Relaxed point defects in Y2I2Cl (C2/m)

Each is one defect in a periodic cell, named by the atoms that it adds and removes. Nearby atoms may have rearranged, and its site needn't be the most stable one. Unless it was free, the lattice is the bulk crystal's, which may come from another functional.

Y in place of one I atom (Cl10I19Y21, charge -2), loosely relaxed in r2SCAN+rVV10:
50
Lattice="7.2713 0 -8.6639 -2.3673 -9.962 -8.9151 -2.3673 9.962 -8.9151" pbc="T T T"
Y 2.588 0.027 -24.855
I 2.886 -3.957 -20.577
I 2.868 0.076 -20.533
I 2.898 3.999 -20.494
Cl -0.295 0.016 -19.013
Y -1.944 2.034 -17.954
Y -1.937 -1.989 -17.915
Y 2.178 -3.936 -17.568
Y 2.126 0.054 -17.546
Y 2.183 4.029 -17.501
Cl 0.533 -5.897 -16.461
Cl 0.491 -1.988 -16.481
Cl 0.47 2.053 -16.468
Cl 0.524 6.009 -16.416
Y 4.954 -1.864 -16.08
Y 4.964 -5.928 -15.999
Y 4.987 1.834 -15.861
Y 5.005 5.94 -15.94
I -2.679 2.034 -14.951
I -2.652 -1.982 -14.927
I 2.972 -7.947 -14.567
I 3.049 -3.946 -14.59
I 2.891 -0.007 -14.563
I 3.043 3.977 -14.526
I 3.026 7.978 -14.546
I -0.466 -7.954 -12.009
I -0.404 -3.935 -11.981
I -0.357 7.968 -11.996
I -0.442 0.045 -11.923
I -0.431 3.985 -11.948
I 5.285 -1.95 -11.722
I 5.267 2.01 -11.642
Y -2.387 -5.937 -10.599
Y -2.419 -1.956 -10.639
Y -2.396 2.017 -10.472
Y -2.407 5.999 -10.537
Cl 2.085 -5.912 -10.058
Cl 2.083 5.968 -10.108
Cl 2.156 -1.865 -9.938
Cl 2.109 1.815 -9.83
Y 0.41 -3.868 -8.98
Y 0.448 3.953 -9
Y 0.259 -0.075 -8.836
Y 4.588 -2.023 -8.6
Y 4.581 2.089 -8.621
Cl 2.205 -0.061 -6.842
I -0.291 -3.944 -5.962
I -0.256 3.879 -6.02
Y 0.103 -0.862 -5.371
Y -0.036 0.001 -1.612

Y in place of one I atom (Cl10I19Y21, charge +1, atomic moments summing to 0.6 μB), relaxed in r2SCAN+rVV10:
50
Lattice="7.2713 0 -8.6639 -2.3673 -9.962 -8.9151 -2.3673 9.962 -8.9151" pbc="T T T"
Y 2.554 0.032 -24.854
I 2.844 -3.98 -20.567
I 2.833 0.05 -20.571
I 2.883 4.021 -20.542
Cl -0.33 -0.003 -19.039
Y -1.943 2.01 -17.952
Y -1.93 -1.973 -17.878
Y 2.114 -3.932 -17.575
Y 2.09 0.032 -17.599
Y 2.127 3.96 -17.551
Cl 0.517 -5.904 -16.46
Cl 0.475 -1.965 -16.458
Cl 0.46 2.003 -16.481
Cl 0.5 5.953 -16.483
Y 4.883 -1.882 -16.095
Y 4.957 -5.903 -16.006
Y 4.957 5.944 -15.968
Y 4.938 1.883 -15.932
I -2.697 2.061 -14.97
I -2.705 -1.992 -14.923
I 2.963 -7.939 -14.583
I 3.032 -3.94 -14.607
I 2.931 -0.003 -14.588
I 3.001 3.974 -14.586
I 2.972 7.982 -14.582
I -0.474 -8.014 -12.064
I -0.398 -3.968 -12.02
I -0.428 0.029 -11.955
I -0.401 3.964 -11.963
I -0.369 7.934 -12.002
I 5.269 -1.95 -11.717
I 5.231 1.993 -11.646
Y -2.408 -1.974 -10.698
Y -2.388 -5.949 -10.629
Y -2.401 1.995 -10.566
Y -2.381 5.96 -10.573
Cl 2.065 -5.976 -10.122
Cl 2.055 5.994 -10.092
Cl 2.12 -1.833 -9.944
Cl 2.095 1.823 -9.836
Y 0.452 -3.933 -9.064
Y 0.445 3.958 -9.003
Y 0.223 -0.011 -8.89
Y 4.525 -2.039 -8.604
Y 4.546 2.096 -8.614
Cl 2.128 -0.09 -6.849
I -0.254 -3.767 -6.028
I -0.294 3.885 -6.037
Y 0.124 -0.559 -5.157
Y -0.042 0.007 -1.582

Y in place of one I atom (Cl10I19Y21, charge -1, atomic moments summing to 0.7 μB), relaxed in r2SCAN+rVV10:
50
Lattice="7.2713 0 -8.6639 -2.3673 -9.962 -8.9151 -2.3673 9.962 -8.9151" pbc="T T T"
Y 2.584 0.027 -24.897
I 2.871 -3.97 -20.566
I 2.865 0.069 -20.557
I 2.895 4.013 -20.49
Cl -0.289 0.02 -19.006
Y -1.909 -1.965 -17.885
Y -1.923 2.052 -17.938
Y 2.158 -3.92 -17.561
Y 2.139 0.032 -17.553
Y 2.153 3.983 -17.505
Cl 0.525 -5.896 -16.453
Cl 0.477 2.022 -16.454
Cl 0.494 -1.977 -16.448
Cl 0.519 5.99 -16.423
Y 4.989 -1.896 -16.081
Y 4.967 -5.912 -16.002
Y 4.985 5.943 -15.952
Y 5.006 1.848 -15.883
I -2.695 2.033 -14.957
I -2.681 -1.983 -14.926
I 2.99 -7.954 -14.577
I 3.057 -3.938 -14.588
I 2.952 -0.01 -14.567
I 3.026 7.985 -14.553
I 3.038 3.974 -14.546
I -0.443 -7.957 -12.001
I -0.401 -3.949 -11.995
I -0.438 0.044 -11.951
I -0.36 7.963 -11.972
I -0.414 3.983 -11.938
I 5.279 -1.981 -11.668
I 5.238 2.038 -11.616
Y -2.37 -5.935 -10.6
Y -2.405 -1.955 -10.648
Y -2.389 2.002 -10.5
Y -2.383 5.996 -10.537
Cl 2.085 -5.909 -10.064
Cl 2.081 5.984 -10.088
Cl 2.14 -1.852 -9.947
Cl 2.108 1.821 -9.829
Y 0.409 -3.859 -8.986
Y 0.453 3.947 -8.987
Y 0.237 -0.048 -8.866
Y 4.532 -2.02 -8.58
Y 4.555 2.101 -8.607
Cl 2.221 -0.121 -6.881
I -0.272 3.909 -6.009
I -0.272 -3.953 -5.945
Y 0.076 -0.836 -5.37
Y -0.041 0.026 -1.627

Y in place of one Cl atom (Cl9I20Y21, charge +2), relaxed in r2SCAN+rVV10:
50
Lattice="7.2713 0 -8.6639 -2.3673 -9.962 -8.9151 -2.3673 9.962 -8.9151" pbc="T T T"
Y 2.563 -0.002 -24.8
Y -0.401 0.004 -20.958
I 2.842 -4.002 -20.478
I 2.665 -0.002 -20.497
I 2.842 4.016 -20.473
Y -1.857 -1.971 -17.867
Y -1.862 1.97 -17.855
Y 2.117 -3.987 -17.487
Y 2.11 -0.002 -17.477
Y 2.11 3.98 -17.483
Cl 0.492 -6.005 -16.443
Cl 0.469 -1.943 -16.435
Cl 0.469 1.947 -16.43
Cl 0.494 6.011 -16.442
Y 4.971 -5.972 -15.937
Y 4.925 -1.995 -15.927
Y 4.929 1.985 -15.922
Y 4.971 5.969 -15.938
I -2.703 -1.99 -14.887
I -2.707 1.975 -14.879
I 2.992 -3.998 -14.534
I 2.989 0 -14.509
I 2.993 3.996 -14.531
I 2.917 7.968 -14.451
I 2.916 -7.963 -14.445
I -0.358 -7.968 -12.024
I -0.457 -3.989 -11.958
I -0.556 0.001 -11.974
I -0.464 3.984 -11.956
I -0.352 7.964 -12.032
I 5.306 -1.96 -11.572
I 5.302 1.978 -11.569
Y -2.389 -5.963 -10.534
Y -2.424 -2.011 -10.537
Y -2.424 2.011 -10.525
Y -2.39 5.966 -10.534
Cl 2.067 -1.978 -10.106
Cl 2.066 1.966 -10.103
Cl 2.058 -5.991 -10.043
Cl 2.061 5.982 -10.05
Y 0.434 -3.973 -9.002
Y 0.403 -0.001 -9.016
Y 0.434 3.967 -9.001
Y 4.451 -1.987 -8.629
Y 4.45 1.985 -8.624
Cl 2.858 0.001 -7.52
I -0.3 -3.988 -6.013
I -0.303 -0.008 -6.027
I -0.3 3.973 -6.012
Y 0.044 0.001 -1.579

Y in place of one Cl atom (Cl9I20Y21, charge +4), relaxed in r2SCAN+rVV10:
50
Lattice="7.2713 0 -8.6639 -2.3673 -9.962 -8.9151 -2.3673 9.962 -8.9151" pbc="T T T"
Y 2.644 -0.025 -24.73
I 2.769 -3.922 -20.412
I 2.775 0.023 -20.415
I 2.779 3.938 -20.42
Y -0.338 0.054 -20.099
Cl 0.473 -1.543 -17.99
Y -2.112 -2.293 -17.887
Cl 0.511 1.615 -17.866
Y -2.115 2.296 -17.871
Y 2.066 4.059 -17.45
Y 2.097 -4.056 -17.431
Y 2.547 -0.014 -17.27
Cl 0.501 -6.063 -16.301
Cl 0.495 6.044 -16.301
Y 4.922 5.891 -15.861
Y 4.91 -5.933 -15.84
Y 4.945 2.008 -15.764
Y 4.932 -2.029 -15.728
I -2.486 -2.023 -14.94
I -2.51 1.986 -14.928
I 2.857 -3.974 -14.468
I 2.86 3.943 -14.5
I 3.054 7.974 -14.455
I 3.036 -8.023 -14.421
I 2.891 -0.001 -14.336
I -0.246 -7.968 -12.004
I -0.205 8.005 -12.006
I -0.503 -3.944 -11.867
I -0.473 3.959 -11.881
I -0.544 -0.006 -11.848
I 5.304 -1.961 -11.506
I 5.3 1.988 -11.499
Y -2.455 -5.889 -10.511
Y -2.444 5.896 -10.533
Y -2.394 -2.016 -10.412
Y -2.376 2.033 -10.444
Cl 1.936 -5.69 -9.998
Cl 2.063 -1.947 -10.007
Cl 2.071 1.914 -10.01
Cl 1.95 5.691 -9.945
Y 0.395 -0.009 -8.871
Y 0.412 3.821 -8.857
Y 0.391 -3.847 -8.847
Y 4.434 -1.983 -8.553
Y 4.437 1.964 -8.538
Cl 2.874 -0.013 -7.404
I -0.324 -4.03 -5.857
I -0.301 -0.01 -5.883
I -0.319 3.988 -5.872
Y 0.075 0.003 -1.609

Y in place of one Cl atom (Cl9I20Y21, charge -2), loosely relaxed in r2SCAN+rVV10:
50
Lattice="7.2713 0 -8.6639 -2.3673 -9.962 -8.9151 -2.3673 9.962 -8.9151" pbc="T T T"
Y 2.574 -0.012 -24.871
Y -0.364 0.038 -20.581
I 2.797 -0.007 -20.558
I 2.862 -4.015 -20.498
I 2.854 4.054 -20.507
Y -1.751 -1.888 -17.951
Y -1.815 1.922 -17.925
Y 1.919 -0.005 -17.55
Y 2.096 -3.949 -17.517
Y 2.099 3.945 -17.521
Cl 0.493 -6.037 -16.425
Cl 0.483 6.017 -16.445
Cl 0.458 -2.003 -16.323
Cl 0.44 2.035 -16.325
Y 4.891 -1.981 -15.951
Y 4.901 1.976 -15.953
Y 4.97 -5.985 -15.948
Y 4.958 5.972 -15.946
I -2.712 -2.014 -14.939
I -2.733 1.978 -14.909
I 2.949 -7.99 -14.463
I 2.995 -4.008 -14.541
I 2.968 0 -14.518
I 2.996 3.996 -14.531
I 2.959 7.975 -14.478
I -0.354 -7.895 -12.078
I -0.317 7.911 -12.065
I -0.573 0.002 -11.961
I -0.494 -3.966 -11.946
I -0.501 3.976 -11.94
I 5.359 -1.936 -11.56
I 5.341 1.958 -11.567
Y -2.402 -5.979 -10.499
Y -2.475 -1.997 -10.509
Y -2.497 2.005 -10.523
Y -2.396 5.979 -10.476
Cl 2.079 -1.991 -10.107
Cl 2.067 1.96 -10.101
Cl 2.04 -5.887 -10.049
Cl 2.06 5.833 -10.034
Y 0.382 -3.963 -8.993
Y 0.379 -0.013 -9.031
Y 0.395 3.942 -8.992
Y 4.524 -1.965 -8.6
Y 4.534 1.975 -8.604
Cl 2.826 0.014 -7.546
I -0.332 -3.974 -6.014
I -0.332 -0.015 -6.034
I -0.323 3.965 -6.015
Y 0.185 0.003 -1.607

Y in place of one Cl atom (Cl9I20Y21, charge +1, atomic moments summing to 0.6 μB), relaxed in r2SCAN+rVV10:
50
Lattice="7.2713 0 -8.6639 -2.3673 -9.962 -8.9151 -2.3673 9.962 -8.9151" pbc="T T T"
Y 2.573 -0.002 -24.83
Y -0.435 0.007 -20.716
I 2.854 -4.004 -20.477
I 2.72 -0.018 -20.519
I 2.846 4.021 -20.476
Y -1.877 -1.976 -17.918
Y -1.866 1.955 -17.903
Y 2.108 -3.99 -17.491
Y 2.09 0.004 -17.505
Y 2.105 3.988 -17.489
Cl 0.464 -1.94 -16.453
Cl 0.493 -6.016 -16.433
Cl 0.464 1.959 -16.427
Cl 0.494 6.019 -16.428
Y 4.961 -5.986 -15.921
Y 4.914 -1.993 -15.933
Y 4.92 1.987 -15.943
Y 4.961 5.978 -15.924
I -2.697 -1.993 -14.905
I -2.702 1.975 -14.893
I 2.979 -3.994 -14.533
I 2.981 0.004 -14.52
I 2.988 3.989 -14.531
I 2.934 -7.987 -14.446
I 2.94 7.986 -14.446
I -0.38 -7.919 -12.078
I -0.373 7.928 -12.08
I -0.544 -0.002 -11.975
I -0.468 3.976 -11.954
I -0.465 -3.978 -11.948
I 5.307 -1.949 -11.562
I 5.303 1.968 -11.564
Y -2.388 -5.976 -10.516
Y -2.43 -2.007 -10.53
Y -2.431 2.007 -10.541
Y -2.387 5.977 -10.518
Cl 2.076 -1.984 -10.096
Cl 2.07 1.969 -10.094
Cl 2.068 5.94 -10.052
Cl 2.064 -5.947 -10.041
Y 0.428 -3.973 -8.991
Y 0.406 -0.005 -9.018
Y 0.428 3.965 -8.998
Y 4.478 -1.973 -8.607
Y 4.483 1.975 -8.608
Cl 2.845 0.004 -7.522
I -0.312 -3.988 -6.01
I -0.318 -0.007 -6.033
I -0.308 3.973 -6.015
Y 0.099 0.004 -1.613

Y in place of one Cl atom (Cl9I20Y21, charge +3, atomic moments summing to 0.7 μB), loosely relaxed in r2SCAN+rVV10:
50
Lattice="7.2713 0 -8.6639 -2.3673 -9.962 -8.9151 -2.3673 9.962 -8.9151" pbc="T T T"
Y 2.641 -0.01 -24.789
I 2.774 -3.912 -20.423
I 2.704 0.042 -20.365
I 2.805 3.942 -20.441
Y -0.436 0.301 -19.845
Y -2.128 -2.3 -17.894
Cl 0.459 -1.524 -17.909
Y -2.143 2.292 -17.896
Y 2.084 4.025 -17.465
Y 2.091 -4.052 -17.44
Cl 0.442 1.611 -17.329
Y 2.555 0.005 -17.246
Cl 0.502 6.03 -16.364
Cl 0.508 -6.07 -16.315
Y 4.922 -5.946 -15.857
Y 4.92 5.896 -15.897
Y 4.96 -2.043 -15.759
Y 4.967 2.006 -15.767
I -2.51 -2.013 -14.944
I -2.561 1.982 -14.906
I 2.874 -3.975 -14.478
I 2.874 3.944 -14.51
I 3.072 7.966 -14.516
I 3.032 -8.024 -14.448
I 2.942 -0.014 -14.313
I -0.369 -7.93 -12.045
I -0.16 8.028 -11.996
I -0.495 -3.942 -11.892
I -0.558 -0.007 -11.862
I -0.462 3.944 -11.885
I 5.314 -1.99 -11.551
I 5.268 1.985 -11.525
Y -2.423 5.899 -10.551
Y -2.463 -5.903 -10.526
Y -2.399 -2.017 -10.426
Y -2.386 2.022 -10.436
Cl 1.99 -5.796 -10.039
Cl 2.081 -1.956 -10.048
Cl 2.071 1.907 -10.016
Cl 1.957 5.703 -9.948
Y 0.418 -3.887 -8.911
Y 0.408 -0.03 -8.89
Y 0.419 3.819 -8.87
Y 4.475 -1.979 -8.585
Y 4.477 1.949 -8.553
Cl 2.877 -0.024 -7.434
I -0.29 -4.039 -5.901
I -0.281 -0.024 -5.902
I -0.318 4.003 -5.888
Y 0.057 -0.009 -1.648

Y in place of one Cl atom (Cl9I20Y21, charge -1, atomic moments summing to 0.6 μB), relaxed in r2SCAN+rVV10:
50
Lattice="7.2713 0 -8.6639 -2.3673 -9.962 -8.9151 -2.3673 9.962 -8.9151" pbc="T T T"
Y 2.59 -0.009 -24.857
Y -0.452 0.031 -20.569
I 2.864 -3.999 -20.487
I 2.728 -0.015 -20.509
I 2.862 4.035 -20.498
Y -1.828 -1.944 -17.938
Y -1.802 1.907 -17.944
Y 2.114 -4.018 -17.498
Y 1.951 0.002 -17.519
Y 2.105 4.01 -17.509
Cl 0.491 -6.047 -16.415
Cl 0.467 -2.015 -16.391
Cl 0.466 2.046 -16.363
Cl 0.493 6.043 -16.429
Y 4.897 1.973 -15.97
Y 4.977 -6.006 -15.929
Y 4.891 -1.988 -15.947
Y 4.97 5.983 -15.931
I -2.695 -2.005 -14.902
I -2.701 1.964 -14.894
I 2.952 -8.003 -14.454
I 2.991 -4.015 -14.528
I 2.959 0.007 -14.52
I 2.998 3.996 -14.534
I 2.961 7.983 -14.466
I -0.385 -7.888 -12.093
I -0.361 7.917 -12.085
I -0.554 0.004 -11.982
I -0.482 3.977 -11.953
I -0.487 -3.965 -11.948
I 5.331 -1.936 -11.572
I 5.316 1.973 -11.575
Y -2.397 -5.985 -10.503
Y -2.456 -1.989 -10.524
Y -2.458 2.001 -10.547
Y -2.387 5.997 -10.5
Cl 2.082 -1.988 -10.105
Cl 2.068 1.959 -10.096
Cl 2.065 -5.892 -10.049
Cl 2.082 5.877 -10.043
Y 0.406 -3.972 -8.989
Y 0.395 -0.015 -9.029
Y 0.416 3.955 -8.996
Y 4.521 -1.946 -8.603
Y 4.531 1.966 -8.603
Cl 2.828 0.014 -7.534
I -0.323 -3.984 -6.01
I -0.339 -0.01 -6.044
I -0.328 3.957 -6.018
Y 0.13 0.013 -1.622

I in place of one Y atom (Cl10I21Y19, charge +2, atomic moments summing to 1 μB), relaxed in r2SCAN+rVV10:
50
Lattice="7.2713 0 -8.6639 -2.3673 -9.962 -8.9151 -2.3673 9.962 -8.9151" pbc="T T T"
I 2.912 -3.993 -20.482
I 2.851 3.884 -20.487
I 2.779 -0.052 -20.448
Cl -0.55 0.009 -18.819
Y -1.77 -2.274 -17.994
Y -1.743 2.212 -17.751
Y 2.21 -4.03 -17.489
Y 2.177 -0.049 -17.475
Y 2.164 3.973 -17.497
Cl 0.554 -2.097 -16.522
Cl 0.444 -5.932 -16.417
Cl 0.607 1.988 -16.435
Cl 0.461 5.936 -16.412
Y 4.903 -1.996 -15.867
Y 4.902 2.006 -15.881
Y 4.96 6.059 -15.883
Y 4.925 -6.053 -15.66
I -2.677 -1.819 -15.199
I -2.466 2.145 -14.794
I 3.06 8.06 -14.693
I 2.946 -3.979 -14.508
I 2.947 0.005 -14.491
I 2.991 4.046 -14.528
I 2.837 -7.881 -14.383
I -0.402 7.878 -12.03
I -0.471 -7.968 -11.892
I -0.468 -4.025 -11.88
I -0.454 -0.045 -11.887
I -0.442 3.916 -11.899
I 4.974 -2.27 -11.674
I 5.058 2.123 -11.496
Y -2.423 5.911 -10.613
Y -2.395 -6.024 -10.465
Y -2.401 -2.004 -10.513
Y -2.41 1.924 -10.53
Cl 2.079 -5.914 -10.051
Cl 2.111 5.806 -10.134
Cl 1.99 -1.987 -9.988
Cl 2.017 1.903 -9.938
Y 0.368 -3.948 -8.914
Y 0.36 -0.039 -8.884
Y 0.381 3.879 -8.949
I -2.254 -9.002 -8.6
Y 4.391 -2.054 -8.599
Y 4.323 1.975 -8.393
Cl 2.807 -0.077 -7.391
I -0.333 4.02 -5.977
I -0.329 -3.948 -5.936
I -0.363 0.022 -5.828
Y -0.305 -0.164 -2.391

I in place of one Y atom (Cl10I21Y19, charge +4), relaxed in r2SCAN+rVV10:
50
Lattice="7.2713 0 -8.6639 -2.3673 -9.962 -8.9151 -2.3673 9.962 -8.9151" pbc="T T T"
Y 2.496 0.002 -24.929
I 2.911 -3.913 -20.543
I 2.917 3.929 -20.544
I 2.821 0.009 -20.406
Cl -0.355 -0.002 -19.002
Y -2.033 -1.923 -17.934
Y -2.028 1.927 -17.934
Y 2.205 -3.737 -17.532
Y 1.949 0.007 -17.466
Y 2.211 3.745 -17.539
Cl 0.423 -1.948 -16.378
Cl 0.422 1.962 -16.379
Cl 0.484 -5.513 -16.329
Cl 0.489 5.516 -16.327
Y 4.951 -5.939 -15.941
Y 4.95 5.937 -15.94
Y 4.944 -1.979 -15.52
Y 4.944 1.981 -15.53
I -2.79 -1.965 -14.958
I -2.789 1.955 -14.956
I 2.865 -7.95 -14.603
I 2.87 7.953 -14.598
I 2.999 -3.987 -14.499
I 2.898 0.002 -14.49
I 2.998 3.984 -14.502
I -0.505 -0.001 -12.401
I -0.47 -7.938 -11.986
I -0.294 -3.977 -11.96
I -0.292 3.979 -11.958
I -0.47 7.946 -11.986
I 5.037 2.178 -11.552
I 5.04 -2.163 -11.548
Y -2.3 -1.975 -10.853
Y -2.296 1.979 -10.853
Y -2.372 -5.945 -10.612
Y -2.369 5.952 -10.611
Cl 2.136 -6.155 -10.143
Cl 2.129 6.159 -10.133
Cl 1.892 -1.976 -9.489
Cl 1.88 1.953 -9.469
Y 0.612 -4.258 -9.01
Y 0.611 4.251 -9.008
I -1.15 -0.002 -8.844
Cl 5.033 0.007 -8.75
Y 4.338 -2.548 -8.552
Y 4.335 2.557 -8.561
I -0.226 -3.977 -6.025
I -0.227 3.977 -6.025
I -0.312 0.003 -5.432
Y -0.13 0.007 -1.995

I in place of one Y atom (Cl10I21Y19, charge -2), relaxed in r2SCAN+rVV10:
50
Lattice="7.2713 0 -8.6639 -2.3673 -9.962 -8.9151 -2.3673 9.962 -8.9151" pbc="T T T"
Y 2.519 0.019 -24.925
I 2.858 -3.893 -20.469
I 2.723 0.083 -20.478
I 2.868 4.067 -20.505
Cl -0.337 0.016 -18.917
Y -1.962 -1.991 -17.902
Y -1.989 1.946 -17.861
Y 2.12 -3.907 -17.479
Y 2.12 4.024 -17.517
Y 2.143 0.076 -17.447
Cl 0.485 -5.877 -16.376
Cl 0.456 -1.953 -16.399
Cl 0.437 2.024 -16.362
Cl 0.468 5.885 -16.281
Y 4.941 2.053 -15.957
Y 4.912 5.998 -15.999
Y 4.912 -5.937 -15.946
Y 4.888 -1.823 -15.762
I -2.741 -1.959 -14.949
I -2.778 2.009 -14.922
I 2.942 -7.943 -14.564
I 2.98 7.977 -14.581
I 2.989 -3.926 -14.501
I 3.008 4.012 -14.526
I 2.899 0.063 -14.445
I -0.666 0.13 -12.238
I -0.428 4.061 -11.982
I -0.381 8.031 -11.968
I -0.441 -7.895 -11.95
I -0.495 -3.935 -11.937
I 5.369 -1.877 -11.656
I 5.208 2.102 -11.53
Y -2.473 -1.818 -10.599
Y -2.371 6.031 -10.585
Y -2.408 -5.916 -10.536
Y -2.39 2.066 -10.543
Cl 2.599 -2.975 -10.383
Cl 2.099 -6.211 -10.099
Cl 2.073 2.156 -10.057
Cl 2.074 6.025 -10.043
Y 0.609 -4.21 -9.001
Y 0.416 3.945 -8.981
I -0.018 -1.33 -8.929
Y 4.48 -2.036 -8.684
Y 4.361 2.001 -8.606
Cl 2.965 -0.096 -7.677
I -0.353 -3.96 -6.018
I -0.323 4.066 -5.99
I -0.396 0.214 -5.742
Y -0.015 0.078 -1.699

I in place of one Y atom (Cl10I21Y19, charge +3, atomic moments summing to 0.5 μB), relaxed in r2SCAN+rVV10:
50
Lattice="7.2713 0 -8.6639 -2.3673 -9.962 -8.9151 -2.3673 9.962 -8.9151" pbc="T T T"
Y 2.491 0.003 -24.928
I 2.912 -3.878 -20.531
I 2.923 3.891 -20.541
I 2.828 0.007 -20.395
Cl -0.384 -0.003 -19.009
Y -2.052 -1.935 -17.934
Y -2.044 1.943 -17.94
Y 2.201 -3.751 -17.531
Y 1.923 0.004 -17.472
Y 2.206 3.754 -17.543
Cl 0.413 -1.954 -16.388
Cl 0.413 1.966 -16.39
Cl 0.476 -5.523 -16.311
Cl 0.475 5.517 -16.316
Y 4.94 -5.909 -15.934
Y 4.936 5.912 -15.932
Y 4.958 -1.954 -15.675
Y 4.96 1.955 -15.669
I -2.807 -1.975 -14.971
I -2.805 1.97 -14.977
I 2.866 -7.94 -14.583
I 2.868 7.946 -14.581
I 3.016 -3.938 -14.508
I 2.931 0.001 -14.531
I 3.011 3.941 -14.518
I -0.556 -0.004 -12.463
I -0.492 -7.921 -11.976
I -0.492 7.929 -11.973
I -0.323 -3.963 -11.945
I -0.313 3.959 -11.936
I 5.048 -2.192 -11.515
I 5.043 2.202 -11.523
Y -2.283 1.948 -10.751
Y -2.286 -1.948 -10.749
Y -2.394 -5.913 -10.59
Y -2.385 5.918 -10.59
Cl 2.118 -6.129 -10.134
Cl 2.109 6.137 -10.12
Cl 1.961 -2.003 -9.553
Cl 1.954 1.991 -9.544
Y 0.575 -4.212 -9
Y 0.579 4.215 -8.992
I -0.849 0.002 -8.855
Cl 5.023 0.004 -8.732
Y 4.351 -2.559 -8.533
Y 4.351 2.565 -8.542
I -0.242 -3.942 -6.029
I -0.246 3.951 -6.024
I -0.366 0 -5.363
Y -0.155 0.006 -1.998

I in place of one Y atom (Cl10I21Y19, charge +1, atomic moments summing to 0.5 μB), relaxed in r2SCAN+rVV10:
50
Lattice="7.2713 0 -8.6639 -2.3673 -9.962 -8.9151 -2.3673 9.962 -8.9151" pbc="T T T"
I 2.902 -4.009 -20.473
I 2.772 -0.057 -20.453
I 2.856 3.885 -20.496
Cl -0.558 0.009 -18.812
Y -1.871 -2.281 -17.996
Y -1.739 2.217 -17.748
Y 2.181 -4.025 -17.49
Y 2.155 -0.045 -17.481
Y 2.191 4.007 -17.5
Cl 0.533 -2.087 -16.529
Cl 0.435 -5.939 -16.422
Cl 0.609 2.009 -16.438
Cl 0.464 5.943 -16.427
Y 4.905 -1.99 -15.882
Y 4.904 2.009 -15.897
Y 4.949 6.071 -15.913
Y 4.927 -6.043 -15.673
I -2.673 -1.83 -15.156
I -2.456 2.161 -14.788
I 3.067 8.074 -14.676
I 2.942 -3.97 -14.522
I 2.947 0.006 -14.501
I 3 4.046 -14.521
I 2.829 -7.859 -14.38
I -0.39 7.853 -12.062
I -0.481 -7.992 -11.867
I -0.474 -4.035 -11.886
I -0.46 -0.054 -11.889
I -0.448 3.914 -11.902
I 4.989 -2.276 -11.698
I 5.091 2.079 -11.481
Y -2.423 5.918 -10.566
Y -2.398 -6.028 -10.455
Y -2.408 -2.009 -10.515
Y -2.414 1.927 -10.535
Cl 2.083 -5.916 -10.063
Cl 2.099 5.831 -10.118
Cl 2.01 -1.979 -9.993
Cl 2.02 1.913 -9.946
Y 0.356 3.907 -8.955
Y 0.386 -3.939 -8.926
Y 0.374 -0.033 -8.888
I -2.243 -8.993 -8.556
Y 4.476 -2.073 -8.611
Y 4.324 1.964 -8.401
Cl 2.811 -0.078 -7.398
I -0.328 -3.941 -5.96
I -0.346 4.015 -5.975
I -0.367 0.022 -5.844
Y -0.276 -0.242 -2.308

I in place of one Y atom (Cl10I21Y19, charge -1, atomic moments summing to 0.6 μB), relaxed in r2SCAN+rVV10:
50
Lattice="7.2713 0 -8.6639 -2.3673 -9.962 -8.9151 -2.3673 9.962 -8.9151" pbc="T T T"
Y 2.518 0.021 -24.907
I 2.863 -3.905 -20.488
I 2.717 0.085 -20.483
I 2.867 4.069 -20.499
Cl -0.335 0.029 -18.919
Y -1.966 -1.951 -17.895
Y -1.998 1.949 -17.857
Y 2.154 -3.895 -17.482
Y 2.12 0.07 -17.451
Y 2.094 4.018 -17.515
Cl 0.494 -5.837 -16.385
Cl 0.463 -1.954 -16.403
Cl 0.438 2.025 -16.353
Cl 0.474 5.88 -16.278
Y 4.93 5.993 -15.991
Y 4.911 -5.934 -15.941
Y 4.88 2.027 -15.891
Y 4.898 -1.834 -15.775
I -2.731 -1.969 -14.94
I -2.778 2.016 -14.916
I 2.931 -7.937 -14.557
I 2.986 7.967 -14.581
I 2.996 -3.913 -14.496
I 3.003 4.017 -14.521
I 2.898 0.068 -14.449
I -0.672 0.143 -12.227
I -0.377 8.023 -11.962
I -0.449 -7.903 -11.95
I -0.486 -3.945 -11.948
I -0.436 4.019 -11.949
I 5.379 -1.88 -11.653
I 5.186 2.098 -11.524
Y -2.464 -1.836 -10.625
Y -2.455 2.03 -10.58
Y -2.355 6.027 -10.591
Y -2.405 -5.922 -10.538
Cl 2.614 -2.994 -10.38
Cl 2.096 -6.223 -10.098
Cl 2.088 6.057 -10.061
Cl 2.015 2.151 -10.009
Y 0.614 -4.216 -9.005
Y 0.508 4.086 -8.999
I -0.01 -1.332 -8.947
Y 4.485 -2.038 -8.681
Y 4.364 1.995 -8.595
Cl 2.968 -0.102 -7.681
I -0.346 -3.956 -6.018
I -0.315 4.014 -6.044
I -0.4 0.212 -5.776
Y -0.015 0.079 -1.688
